Relaxed structures: Im-3m Na(100) on P4/mmm TiAlN2(110) [rock salt (100)]

5 cells of Na(100) on 5 of TiAlN2(110), with [021] along [2-21]; the film is strained by +0.5% and −1.2% in the plane and +0.9% along its normal. The learned potential PET-MAD placed the film on the substrate, for up to three pairs of terminations. DFT then relaxed up to 6 Å on each side of the interface, with the rest of the substrate held and the rest of the film rigid, and the same atoms of each slab alone.

The interface (Al30N60Na30Ti30), relaxed in r2SCAN+rVV10:
150
Lattice="-8.2685 4.2066 0 -4.1343 -8.4131 0 0 0 38.4" pbc="T T F"
N -6.203 -6.313 7.508
N -10.337 -2.106 7.508
N -6.203 -2.106 7.508
N -2.069 -2.106 7.508
N -6.203 2.101 7.508
Ti -4.135 -6.31 7.722
Al -10.335 -4.205 7.725
N -8.271 -4.208 7.702
Al -6.201 -4.205 7.725
N -4.136 -4.208 7.702
Al -2.067 -4.205 7.725
Ti -8.27 -2.103 7.722
Ti -4.135 -2.103 7.722
N -8.271 -0.001 7.702
Al -6.201 0.001 7.725
N -4.136 -0.001 7.702
Al -2.067 0.001 7.725
N -0.002 -0.001 7.702
Ti -8.27 2.103 7.722
Ti -4.135 2.103 7.722
Ti -6.204 -6.312 9.731
N -4.137 -6.311 9.686
N -10.337 -4.207 9.733
Al -8.268 -4.206 9.714
N -6.203 -4.207 9.733
Al -4.134 -4.206 9.714
N -2.069 -4.207 9.733
Ti -10.338 -2.105 9.731
N -8.271 -2.105 9.686
Ti -6.204 -2.105 9.731
N -4.137 -2.105 9.686
Ti -2.069 -2.105 9.731
Al -8.268 0 9.714
N -6.203 0 9.733
Al -4.134 0 9.714
N -2.069 0 9.733
Al 0 0 9.714
N -8.271 2.102 9.686
Ti -6.204 2.101 9.731
N -4.137 2.102 9.686
N -6.203 -6.311 11.775
Ti -4.135 -6.311 11.752
Al -10.335 -4.206 11.774
N -8.269 -4.206 11.763
Al -6.201 -4.206 11.774
N -4.135 -4.206 11.763
Al -2.066 -4.206 11.774
N -10.337 -2.104 11.775
Ti -8.27 -2.104 11.752
N -6.203 -2.104 11.775
Ti -4.135 -2.104 11.752
N -2.069 -2.104 11.775
N -8.269 0.001 11.763
Al -6.201 0.001 11.774
N -4.135 0.001 11.763
Al -2.066 0.001 11.774
N -0.001 0.001 11.763
Ti -8.27 2.102 11.752
N -6.203 2.103 11.775
Ti -4.135 2.102 11.752
N -4.135 -6.31 13.803
N -10.335 -4.209 13.825
Al -8.269 -4.207 13.822
N -6.204 -4.205 13.825
Al -4.136 -4.2 13.819
N -8.268 -2.102 13.819
N -4.135 -2.102 13.819
N -10.333 0.001 13.825
Al -8.264 0 13.825
N -6.202 0 13.831
Al -4.14 -0.001 13.825
N -2.072 -0.002 13.825
N -8.27 2.101 13.819
N -4.137 2.102 13.819
Al -8.268 4.199 13.819
Ti -6.203 -6.312 13.857
Ti -10.336 -2.101 13.857
Ti -6.201 -2.097 13.87
Ti -2.068 -2.103 13.862
Ti -6.204 2.097 13.87
N -6.205 -6.314 15.894
Ti -4.135 -6.31 15.863
Al -10.332 -4.21 15.875
N -8.269 -4.207 15.866
Al -6.206 -4.204 15.875
N -4.136 -4.206 15.853
N -10.333 -2.099 15.894
Ti -8.267 -2.098 15.901
N -6.204 -2.094 15.927
Ti -4.143 -2.1 15.903
N -2.068 -2.104 15.908
Al -10.33 0.005 15.879
N -8.263 0.001 15.892
Al -6.202 0 15.923
N -4.141 -0.002 15.892
Al -2.074 -0.006 15.879
Ti -8.261 2.099 15.903
N -6.2 2.093 15.927
Ti -4.137 2.097 15.901
N -8.268 4.206 15.853
Al -4.135 -8.386 17.854
Ti -6.177 -6.312 17.851
N -10.346 -4.197 17.855
Al -8.269 -4.207 17.88
N -6.193 -4.217 17.855
Al -4.135 -4.234 17.854
N -2.074 -4.211 17.86
Ti -10.361 -2.102 17.852
Ti -6.204 -2.13 17.911
Ti -2.067 -2.104 17.874
Al -8.288 -0.004 17.936
N -6.202 -0.001 17.931
Al -4.115 0.002 17.936
N -2.061 0.004 17.86
Ti -6.2 2.128 17.911
N -8.252 -6.289 18.131
N -4.135 -6.31 18.067
N -8.286 -2.126 18.131
N -4.128 -2.137 18.131
N -8.276 2.136 18.131
Na -7.751 -6.09 20.61
Na -3.901 -2.624 20.606
Na -8.795 -2.341 20.613
Na -8.493 2.625 20.608
Na -6.204 -0.009 20.688
Na -4.136 -6.315 21.957
Na -10.008 -5.314 22.847
Na -6.521 -3.139 22.829
Na -3.115 -0.334 22.838
Na -9.286 0.325 22.833
Na -6.201 -0.021 24.689
Na -6.959 -5.919 24.799
Na -3.741 -3.415 24.82
Na -9.567 -2.515 24.79
Na -8.657 3.394 24.82
Na -4.131 -6.323 26.846
Na -6.611 -2.958 26.846
Na -3.304 -0.434 26.846
Na -9.092 0.407 26.846
Na -5.785 2.931 26.846
Na -7.034 -5.913 28.942
Na -3.726 -3.389 28.942
Na -9.514 -2.548 28.942
Na -6.207 -0.024 28.942
Na -8.687 3.341 28.942
Na -4.138 -6.331 31.067
Na -6.619 -2.966 31.067
Na -3.312 -0.442 31.067
Na -9.1 0.399 31.067
Na -5.792 2.923 31.067

The strained slab of Im-3m Na(100) alone (Na30), relaxed in r2SCAN+rVV10:
30
Lattice="-8.2685 4.2066 0 -4.1343 -8.4131 0 0 0 24" pbc="T T F"
Na -7.006 -5.904 6.715
Na -3.714 -3.383 6.721
Na -9.499 -2.535 6.725
Na -6.184 -0.012 6.722
Na -8.677 3.354 6.717
Na -4.119 -6.324 8.89
Na -6.612 -2.963 8.887
Na -3.292 -0.437 8.889
Na -9.083 0.414 8.887
Na -5.787 2.937 8.884
Na -7.02 -5.902 10.967
Na -3.715 -3.381 10.964
Na -9.495 -2.535 10.969
Na -6.187 -0.014 10.963
Na -8.678 3.352 10.97
Na -4.122 -6.32 13.065
Na -6.603 -2.954 13.065
Na -3.295 -0.43 13.065
Na -9.083 0.411 13.065
Na -5.776 2.935 13.065
Na -7.025 -5.91 15.16
Na -3.717 -3.386 15.16
Na -9.505 -2.544 15.16
Na -6.198 -0.02 15.16
Na -8.679 3.345 15.16
Na -4.13 -6.327 17.285
Na -6.611 -2.962 17.285
Na -3.303 -0.438 17.285
Na -9.091 0.403 17.285
Na -5.784 2.927 17.285
